Relaxed structures from a DFT study of Ti on Ru's site at the antiphase boundary on (110) in RuAl (Pm-3m)

They can include metastable forms and reference structures, such as a clean host or a free molecule. Learned potentials proposed many of the starting structures, and made any amorphous part.

A guest at one site (Al66Ru65Ti), relaxed in r2SCAN:
132
Lattice="0 8.4377 0 -8.9495 0 0 -1.4916 0.5593 23.3739" pbc="T T T"
Ru -8.94 1.812 0.942
Ru -5.962 1.812 0.94
Ru -2.97 1.812 0.94
Al -4.466 3.921 0.948
Ru -8.939 6.031 0.94
Ru -5.955 6.029 0.944
Ru -2.975 6.03 0.943
Al -7.454 8.141 0.945
Al -4.466 8.142 0.943
Al -1.477 8.141 0.943
Al -7.454 3.922 0.951
Al -1.477 3.922 0.951
Al -4.465 1.815 3.027
Al -1.478 6.034 3.05
Ru -5.959 8.144 3.046
Ru -2.968 8.145 3.045
Al -7.46 1.817 3.055
Al -1.468 1.816 3.055
Ru -8.94 3.929 3.065
Ru -5.958 3.924 3.055
Ru -2.97 3.924 3.054
Al -7.451 6.034 3.051
Al -4.464 6.035 3.058
Ru -8.939 8.141 3.055
Ru -5.941 1.822 5.129
Ru -2.989 1.822 5.129
Al -4.465 8.132 5.146
Ru -8.939 1.821 5.183
Al -7.459 3.921 5.19
Al -4.465 3.939 5.169
Al -1.471 3.919 5.19
Ru -8.94 6.035 5.168
Ru -5.97 6.034 5.154
Ru -2.956 6.034 5.154
Al -7.453 8.149 5.169
Al -1.476 8.15 5.169
Al -7.379 1.792 7.192
Al -4.466 1.807 7.232
Al -1.551 1.793 7.191
Al -4.465 6.019 7.234
Ru -5.959 3.926 7.284
Ru -2.973 3.925 7.283
Al -7.456 6.025 7.262
Al -1.474 6.025 7.263
Ru -5.946 8.123 7.259
Ru -2.984 8.122 7.257
Ru -8.94 8.174 7.358
Ru -8.94 3.843 7.451
Al -4.464 3.942 9.316
Al -7.369 8.116 9.316
Al -1.56 8.113 9.315
Al -4.464 8.214 9.311
Ru -5.964 1.828 9.419
Ru -2.962 1.826 9.415
Al -7.333 4.072 9.39
Al -1.597 4.074 9.39
Ti -8.944 1.958 9.476
Ru -8.938 6.076 9.482
Ru -5.906 6.077 9.478
Ru -3.022 6.076 9.48
Ru -7.447 2.348 11.543
Ru -1.494 2.346 11.543
Ru -4.474 2.353 11.55
Ru -7.458 6.576 11.587
Ru -4.47 6.589 11.588
Ru -1.481 6.577 11.589
Al -8.946 4.428 11.712
Al -5.964 8.676 11.731
Al -2.979 8.679 11.73
Al -5.947 4.467 11.753
Al -2.994 4.465 11.753
Al -8.944 8.667 11.789
Al -8.946 2.372 13.761
Al -5.963 2.378 13.772
Al -2.976 2.378 13.772
Ru -7.46 4.489 13.767
Ru -4.47 4.485 13.779
Ru -1.48 4.489 13.767
Al -8.944 6.595 13.8
Al -5.96 6.597 13.8
Al -2.981 6.596 13.802
Ru -7.446 8.701 13.782
Ru -4.469 8.708 13.771
Ru -1.493 8.699 13.781
Ru -7.455 2.37 15.874
Ru -4.472 2.37 15.88
Ru -1.487 2.37 15.877
Al -8.945 4.477 15.888
Al -5.967 4.479 15.887
Al -2.975 4.48 15.886
Ru -7.456 6.586 15.896
Ru -4.472 6.585 15.894
Ru -1.485 6.586 15.896
Al -8.946 8.702 15.89
Al -5.958 8.699 15.891
Al -2.983 8.698 15.891
Al -8.944 2.371 17.984
Al -5.966 2.371 17.985
Al -2.978 2.37 17.985
Ru -7.454 4.481 18.002
Ru -4.472 4.479 17.999
Ru -1.489 4.48 18.001
Al -8.945 6.59 17.997
Al -5.962 6.59 17.995
Al -2.98 6.591 17.993
Ru -7.454 8.7 17.999
Ru -4.472 8.702 18.001
Ru -1.488 8.701 17.999
Ru -7.455 2.375 20.1
Ru -4.47 2.375 20.099
Ru -1.487 2.376 20.098
Al -8.944 4.484 20.108
Al -5.961 4.483 20.109
Al -2.979 4.483 20.107
Ru -7.453 6.594 20.104
Ru -4.469 6.594 20.103
Ru -1.487 6.593 20.102
Al -8.944 8.702 20.105
Al -5.962 8.703 20.108
Al -2.978 8.703 20.106
Al -8.945 2.373 22.206
Al -5.96 2.373 22.208
Al -2.974 2.373 22.206
Ru -7.452 4.482 22.216
Ru -4.467 4.482 22.216
Ru -1.485 4.484 22.212
Al -8.942 6.592 22.209
Al -5.959 6.592 22.209
Al -2.977 6.593 22.21
Ru -7.452 8.702 22.212
Ru -4.467 8.702 22.212
Ru -1.483 8.7 22.209

A guest at one site (Al66Ru65Ti), relaxed in r2SCAN:
132
Lattice="0 8.4377 0 -8.9495 0 0 -1.4916 0.5593 23.3739" pbc="T T T"
Ru -5.958 1.815 0.94
Ru -2.973 1.817 0.94
Al -7.454 3.926 0.944
Al -1.477 3.926 0.943
Ru -8.939 6.028 0.949
Ru -5.956 6.033 0.939
Ru -2.973 6.033 0.94
Al -7.459 8.144 0.925
Al -4.466 8.145 0.867
Al -1.472 8.145 0.925
Ru -8.939 1.822 0.95
Al -4.466 3.925 0.951
Ru -5.978 3.928 3.044
Ru -2.949 3.928 3.043
Ru -8.939 8.147 3.034
Ru -5.905 8.148 2.975
Ru -3.024 8.147 2.976
Al -7.449 1.814 3.067
Al -1.48 1.813 3.066
Al -4.465 1.854 3.06
Ru -8.939 3.927 3.069
Al -7.448 6.043 3.067
Al -4.466 6.004 3.061
Al -1.48 6.043 3.066
Al -7.31 8.149 4.986
Al -1.621 8.148 4.987
Al -4.466 3.93 5.135
Ru -5.954 1.827 5.168
Ru -2.975 1.827 5.168
Al -7.458 3.93 5.172
Al -1.473 3.93 5.172
Ru -5.954 6.037 5.17
Ru -2.977 6.036 5.168
Al -4.466 8.149 5.156
Ru -8.94 1.682 5.293
Ru -8.941 6.174 5.286
Ti -8.939 8.15 7.111
Al -4.466 1.777 7.257
Al -7.363 1.926 7.29
Al -1.568 1.925 7.289
Ru -8.941 3.923 7.289
Ru -5.913 3.927 7.289
Ru -3.019 3.926 7.29
Al -7.373 5.925 7.287
Al -1.56 5.926 7.286
Al -4.466 6.071 7.263
Ru -6.083 8.141 7.283
Ru -2.851 8.141 7.28
Al -7.436 3.955 9.329
Al -1.492 3.955 9.33
Al -4.465 8.169 9.287
Ru -8.937 1.808 9.443
Al -4.464 3.97 9.352
Ru -8.94 6.087 9.436
Al -7.415 8.192 9.428
Al -1.514 8.191 9.428
Ru -5.94 1.833 9.485
Ru -2.984 1.832 9.485
Ru -5.956 6.06 9.486
Ru -2.974 6.061 9.486
Ru -7.457 2.352 11.568
Ru -4.47 2.359 11.58
Ru -1.485 2.352 11.57
Ru -7.459 6.579 11.578
Ru -4.472 6.566 11.585
Ru -1.486 6.577 11.581
Al -8.946 4.457 11.74
Al -5.969 4.451 11.744
Al -2.974 4.452 11.745
Al -8.946 8.677 11.76
Al -5.95 8.671 11.755
Al -2.991 8.67 11.755
Al -8.944 2.375 13.794
Al -5.965 2.377 13.795
Al -2.975 2.376 13.796
Ru -7.455 4.483 13.775
Ru -4.47 4.482 13.773
Ru -1.485 4.483 13.775
Al -8.944 6.594 13.8
Al -5.962 6.592 13.799
Al -2.978 6.592 13.8
Ru -7.451 8.702 13.78
Ru -4.47 8.703 13.78
Ru -1.487 8.703 13.781
Ru -7.454 2.367 15.891
Ru -4.471 2.366 15.889
Ru -1.487 2.367 15.891
Al -8.944 4.478 15.891
Al -5.961 4.478 15.889
Al -2.981 4.478 15.888
Ru -7.453 6.584 15.892
Ru -4.471 6.585 15.892
Ru -1.488 6.584 15.892
Al -8.944 8.697 15.891
Al -5.963 8.697 15.893
Al -2.979 8.697 15.892
Al -8.945 2.371 17.993
Al -5.962 2.37 17.994
Al -2.979 2.371 17.992
Ru -7.453 4.48 18.001
Ru -4.471 4.481 18
Ru -1.489 4.481 17.998
Al -8.945 6.589 17.993
Al -5.962 6.59 17.995
Al -2.979 6.59 17.993
Ru -7.454 8.7 17.999
Ru -4.471 8.7 17.999
Ru -1.487 8.7 17.996
Ru -7.455 2.376 20.104
Ru -4.469 2.376 20.104
Ru -1.487 2.378 20.102
Al -8.943 4.484 20.104
Al -5.96 4.484 20.105
Al -2.979 4.484 20.104
Ru -7.455 6.594 20.104
Ru -4.469 6.594 20.103
Ru -1.487 6.591 20.101
Al -8.949 8.703 20.094
Al -5.961 8.703 20.098
Al -2.972 8.702 20.094
Al -8.947 2.376 22.213
Al -5.959 2.374 22.208
Al -2.971 2.376 22.214
Ru -7.449 4.484 22.21
Ru -4.469 4.483 22.21
Ru -1.484 4.484 22.204
Al -8.947 6.592 22.213
Al -5.959 6.594 22.207
Al -2.971 6.592 22.213
Ru -7.46 8.702 22.19
Ru -4.459 8.703 22.19
Ru -1.484 8.703 22.2

A guest at one site (Al66Ru65Ti), relaxed in r2SCAN:
132
Lattice="0 8.4377 0 -8.9495 0 0 -1.4916 0.5593 23.3739" pbc="T T T"
Ru -8.94 1.815 0.919
Ru -5.917 1.814 0.884
Ru -3.014 1.814 0.886
Al -4.466 3.95 0.942
Ru -5.974 6.033 0.934
Ru -2.955 6.034 0.933
Al -4.466 8.118 0.942
Al -7.453 3.922 0.954
Al -1.478 3.922 0.953
Ru -8.94 6.033 0.957
Al -7.455 8.146 0.956
Al -1.476 8.147 0.956
Al -7.352 1.817 2.904
Al -1.577 1.816 2.902
Ru -5.951 3.926 3.05
Ru -2.976 3.925 3.05
Al -4.464 6.035 3.016
Ru -5.949 8.144 3.049
Ru -2.98 8.144 3.049
Al -4.466 1.817 3.061
Ru -8.94 3.826 3.146
Al -7.455 6.035 3.063
Al -1.474 6.036 3.063
Ru -8.94 8.245 3.15
Ti -8.942 1.808 5.123
Ru -6.117 1.816 5.165
Ru -2.81 1.817 5.163
Al -4.466 3.866 5.163
Al -7.369 4.048 5.171
Al -1.561 4.049 5.171
Ru -8.939 6.04 5.17
Ru -5.891 6.035 5.165
Ru -3.039 6.034 5.166
Al -7.36 8.017 5.17
Al -1.571 8.016 5.17
Al -4.465 8.198 5.165
Al -4.466 1.808 7.246
Ru -8.94 3.849 7.211
Ru -8.94 8.221 7.206
Ru -5.95 3.917 7.291
Ru -2.982 3.916 7.29
Al -7.451 6.028 7.258
Al -4.466 6.029 7.296
Al -1.481 6.029 7.258
Ru -5.954 8.141 7.294
Ru -2.979 8.141 7.293
Al -7.377 1.812 7.386
Al -1.556 1.812 7.386
Al -7.457 3.944 9.31
Al -1.474 3.944 9.309
Al -4.465 3.956 9.333
Al -7.461 8.161 9.312
Al -4.465 8.156 9.331
Al -1.47 8.16 9.312
Ru -8.942 1.822 9.493
Ru -5.94 1.827 9.516
Ru -2.99 1.827 9.517
Ru -8.941 6.031 9.47
Ru -5.97 6.042 9.485
Ru -2.961 6.042 9.486
Ru -7.45 2.362 11.591
Ru -4.471 2.363 11.609
Ru -1.489 2.361 11.594
Ru -7.456 6.58 11.576
Ru -4.472 6.573 11.58
Ru -1.488 6.58 11.578
Al -8.945 4.458 11.727
Al -5.965 4.456 11.737
Al -2.977 4.455 11.736
Al -8.945 8.676 11.736
Al -5.964 8.667 11.739
Al -2.978 8.668 11.739
Al -8.943 2.384 13.801
Al -5.965 2.385 13.805
Al -2.976 2.384 13.805
Ru -7.455 4.494 13.771
Ru -4.47 4.493 13.773
Ru -1.485 4.493 13.77
Al -8.943 6.603 13.795
Al -5.963 6.602 13.796
Al -2.978 6.602 13.796
Ru -7.453 8.71 13.773
Ru -4.47 8.709 13.772
Ru -1.486 8.71 13.773
Ru -7.455 2.374 15.891
Ru -4.47 2.374 15.891
Ru -1.487 2.374 15.89
Al -8.944 4.486 15.886
Al -5.963 4.485 15.888
Al -2.978 4.486 15.886
Ru -7.453 6.593 15.89
Ru -4.471 6.593 15.89
Ru -1.487 6.593 15.889
Al -8.944 8.704 15.887
Al -5.962 8.705 15.888
Al -2.979 8.704 15.887
Al -8.948 2.376 17.985
Al -5.962 2.377 17.986
Al -2.976 2.376 17.984
Ru -7.455 4.487 17.999
Ru -4.47 4.487 17.999
Ru -1.488 4.488 17.996
Al -8.944 6.595 17.991
Al -5.962 6.595 17.992
Al -2.979 6.595 17.99
Ru -7.454 8.704 18
Ru -4.471 8.704 17.999
Ru -1.488 8.703 17.996
Ru -7.459 2.379 20.086
Ru -4.464 2.379 20.085
Ru -1.486 2.379 20.092
Al -8.948 4.488 20.105
Al -5.961 4.487 20.103
Al -2.974 4.488 20.105
Ru -7.453 6.598 20.102
Ru -4.469 6.598 20.102
Ru -1.487 6.598 20.096
Al -8.948 8.706 20.105
Al -5.96 8.707 20.104
Al -2.973 8.706 20.105
Al -8.949 2.376 22.192
Al -5.958 2.376 22.152
Al -2.97 2.377 22.193
Ru -7.453 4.486 22.206
Ru -4.466 4.487 22.205
Ru -1.484 4.491 22.211
Al -8.948 6.595 22.211
Al -5.96 6.595 22.214
Al -2.969 6.595 22.211
Ru -7.453 8.704 22.207
Ru -4.465 8.702 22.206
Ru -1.484 8.7 22.211

A guest at one site (Al66Ru65Ti), relaxed in r2SCAN:
132
Lattice="0 8.4377 0 -8.9495 0 0 -1.4916 0.5593 23.3739" pbc="T T T"
Ru -6.121 1.814 0.948
Ru -2.802 1.815 0.943
Al -4.467 3.86 0.943
Al -7.365 4.053 0.942
Al -1.567 4.056 0.943
Ru -8.94 6.032 0.948
Ru -5.882 6.034 0.945
Ru -3.049 6.034 0.946
Al -7.369 8.018 0.943
Al -1.563 8.015 0.945
Al -4.466 8.21 0.943
Ti -8.947 1.821 0.951
Al -4.464 1.814 3.046
Ru -8.939 3.829 2.964
Ru -8.938 8.229 2.969
Ru -5.951 3.923 3.057
Ru -2.979 3.922 3.056
Al -7.454 6.032 3.055
Al -4.466 6.032 3.105
Al -1.476 6.032 3.055
Ru -5.949 8.142 3.057
Ru -2.98 8.142 3.056
Al -7.367 1.813 3.2
Al -1.564 1.812 3.201
Ru -8.94 1.816 5.192
Ru -5.921 1.816 5.212
Ru -3.01 1.815 5.213
Al -7.454 3.92 5.158
Al -4.465 3.945 5.171
Al -1.478 3.92 5.157
Ru -8.94 6.035 5.157
Ru -5.974 6.035 5.177
Ru -2.957 6.034 5.175
Al -7.454 8.145 5.159
Al -4.465 8.119 5.172
Al -1.478 8.145 5.158
Al -7.452 1.806 7.274
Al -4.466 1.807 7.31
Al -1.482 1.806 7.274
Ru -8.942 3.92 7.284
Ru -5.96 3.918 7.29
Ru -2.974 3.918 7.289
Al -7.455 6.025 7.262
Al -4.466 6.025 7.26
Al -1.478 6.025 7.262
Ru -8.941 8.132 7.285
Ru -5.959 8.135 7.292
Ru -2.974 8.135 7.291
Al -7.452 3.951 9.321
Al -4.465 3.952 9.323
Al -1.48 3.951 9.32
Al -7.452 8.169 9.322
Al -4.465 8.167 9.325
Al -1.479 8.168 9.321
Ru -8.94 1.829 9.484
Ru -5.959 1.827 9.489
Ru -2.971 1.827 9.49
Ru -8.94 6.047 9.482
Ru -5.957 6.046 9.481
Ru -2.973 6.045 9.481
Ru -7.455 2.363 11.579
Ru -4.471 2.364 11.58
Ru -1.487 2.364 11.579
Ru -7.452 6.581 11.576
Ru -4.471 6.582 11.575
Ru -1.485 6.582 11.576
Al -8.944 4.46 11.732
Al -5.962 4.459 11.733
Al -2.979 4.46 11.731
Al -8.944 8.676 11.732
Al -5.963 8.677 11.735
Al -2.978 8.676 11.733
Al -8.947 2.384 13.786
Al -5.962 2.384 13.788
Al -2.974 2.384 13.786
Ru -7.453 4.492 13.768
Ru -4.469 4.492 13.768
Ru -1.486 4.493 13.766
Al -8.942 6.602 13.789
Al -5.96 6.603 13.79
Al -2.979 6.602 13.789
Ru -7.453 8.71 13.769
Ru -4.469 8.71 13.768
Ru -1.486 8.708 13.766
Ru -7.458 2.375 15.873
Ru -4.466 2.375 15.873
Ru -1.487 2.376 15.878
Al -8.948 4.487 15.884
Al -5.962 4.486 15.883
Al -2.975 4.487 15.884
Ru -7.452 6.593 15.885
Ru -4.471 6.594 15.885
Ru -1.487 6.595 15.877
Al -8.947 8.705 15.884
Al -5.962 8.706 15.883
Al -2.975 8.705 15.884
Al -5.962 2.376 17.94
Al -8.951 2.375 17.973
Al -2.972 2.376 17.974
Ru -7.456 4.487 17.994
Ru -4.469 4.488 17.993
Ru -1.487 4.49 17.996
Al -8.952 6.595 17.986
Al -5.962 6.595 17.992
Al -2.971 6.594 17.986
Ru -7.455 8.704 17.994
Ru -4.469 8.703 17.993
Ru -1.487 8.699 17.995
Ru -7.419 2.378 20.05
Ru -4.505 2.378 20.05
Ru -1.485 2.378 20.075
Al -8.952 4.484 20.115
Al -5.961 4.508 20.101
Al -2.97 4.483 20.113
Ru -7.471 6.597 20.088
Ru -4.452 6.597 20.087
Ru -1.486 6.597 20.105
Al -8.951 8.708 20.114
Al -5.962 8.683 20.101
Al -2.969 8.708 20.113
Al -8.865 2.375 22.075
Al -3.053 2.375 22.068
Al -5.96 2.375 22.221
Ru -7.445 4.484 22.205
Ru -4.473 4.484 22.205
Al -8.95 6.594 22.212
Al -5.959 6.594 22.164
Al -2.969 6.594 22.213
Ru -7.445 8.703 22.206
Ru -4.472 8.704 22.204
Ru -1.485 4.399 22.295
Ru -1.485 8.787 22.293

A guest at one site (Al66Ru65Ti), relaxed in r2SCAN:
132
Lattice="0 8.4377 0 -8.9495 0 0 -1.4916 0.5593 23.3739" pbc="T T T"
Ru -5.956 1.724 0.861
Al -7.44 3.922 0.944
Al -4.474 3.922 0.944
Ru -5.956 6.118 0.863
Al -1.482 8.142 0.932
Ru -8.945 1.813 0.952
Ru -2.968 1.812 0.953
Al -1.484 3.922 0.992
Ru -8.946 6.03 0.953
Ru -2.968 6.03 0.953
Al -7.53 8.141 1.084
Al -4.386 8.141 1.087
Al -7.441 1.81 3.049
Al -4.473 1.811 3.049
Al -7.441 6.037 3.049
Al -1.481 1.84 3.062
Ru -8.919 3.923 3.067
Ru -5.956 3.923 3.051
Ru -2.993 3.923 3.068
Al -4.473 6.037 3.051
Al -1.482 6.008 3.062
Ru -8.978 8.142 3.105
Ru -5.957 8.143 3.079
Ru -2.934 8.142 3.104
Ru -8.938 1.817 5.167
Ru -5.956 1.82 5.165
Ru -2.976 1.818 5.167
Al -7.442 3.924 5.172
Al -4.473 3.924 5.172
Al -1.482 3.923 5.165
Ru -8.939 6.035 5.167
Ru -5.957 6.031 5.165
Ru -2.974 6.034 5.167
Al -7.444 8.143 5.183
Al -4.471 8.142 5.182
Al -1.482 8.143 5.219
Al -7.446 1.808 7.259
Al -4.469 1.808 7.26
Al -1.483 1.806 7.261
Ru -8.943 3.918 7.286
Ru -5.957 3.918 7.293
Ru -2.973 3.918 7.286
Al -7.446 6.025 7.259
Al -4.469 6.024 7.258
Al -1.482 6.026 7.261
Ru -8.936 8.136 7.298
Ru -5.958 8.136 7.292
Ru -2.979 8.136 7.299
Al -7.45 3.952 9.322
Al -4.463 3.952 9.322
Al -1.482 3.952 9.321
Al -7.445 8.171 9.328
Al -4.469 8.171 9.329
Al -1.481 8.17 9.327
Ru -8.939 1.829 9.476
Ru -5.957 1.83 9.477
Ru -2.973 1.829 9.477
Ru -8.939 6.046 9.476
Ru -5.957 6.046 9.477
Ru -2.974 6.047 9.476
Ru -7.453 2.363 11.573
Ru -4.471 2.363 11.574
Ru -1.487 2.362 11.574
Ru -7.453 6.579 11.573
Ru -4.471 6.58 11.574
Ru -1.488 6.581 11.573
Al -8.947 4.458 11.728
Al -5.96 4.457 11.728
Al -2.978 4.457 11.729
Al -8.942 8.676 11.721
Al -5.965 8.676 11.722
Al -2.98 8.677 11.723
Al -8.941 2.385 13.792
Al -5.964 2.385 13.791
Al -2.978 2.384 13.789
Ru -7.453 4.492 13.757
Ru -4.468 4.492 13.764
Ru -1.488 4.492 13.764
Al -8.941 6.602 13.79
Al -5.964 6.602 13.791
Al -2.978 6.603 13.789
Ru -7.453 8.711 13.758
Ru -4.474 8.711 13.752
Ru -1.482 8.711 13.751
Al -2.978 8.704 15.83
Ru -7.453 2.378 15.885
Ru -4.472 2.375 15.883
Ru -1.486 2.375 15.883
Al -8.937 4.485 15.878
Al -5.968 4.486 15.878
Al -2.979 4.486 15.885
Ru -7.454 6.589 15.885
Ru -4.472 6.592 15.883
Ru -1.485 6.592 15.883
Al -8.939 8.705 15.868
Al -5.966 8.704 15.867
Ru -4.432 8.705 17.945
Ru -1.527 8.705 17.946
Al -8.937 2.372 17.999
Al -5.97 2.373 18
Al -2.979 2.402 17.988
Ru -7.454 4.486 17.998
Ru -4.491 4.486 17.983
Ru -1.467 4.487 17.982
Al -8.937 6.599 18.001
Al -5.969 6.599 18.001
Al -2.98 6.57 17.988
Ru -7.453 8.705 17.97
Al -9.024 8.706 19.963
Al -5.88 8.707 19.966
Ru -4.464 2.379 20.097
Ru -1.492 2.379 20.096
Al -8.936 4.487 20.106
Al -5.97 4.487 20.106
Al -2.977 4.487 20.058
Ru -4.465 6.596 20.098
Ru -1.492 6.598 20.097
Al -2.979 8.705 20.118
Ru -7.454 2.292 20.187
Ru -7.454 6.686 20.189
Al -2.976 2.313 22.212
Al -9.024 2.501 22.211
Al -5.877 2.501 22.211
Ru -7.451 4.484 22.212
Ru -4.396 4.485 22.211
Ru -1.556 4.484 22.213
Al -9.025 6.468 22.213
Al -5.877 6.467 22.212
Al -2.976 6.656 22.212
Ru -10.273 8.703 22.21
Ti -7.451 8.703 22.212
Ru -4.629 8.703 22.214
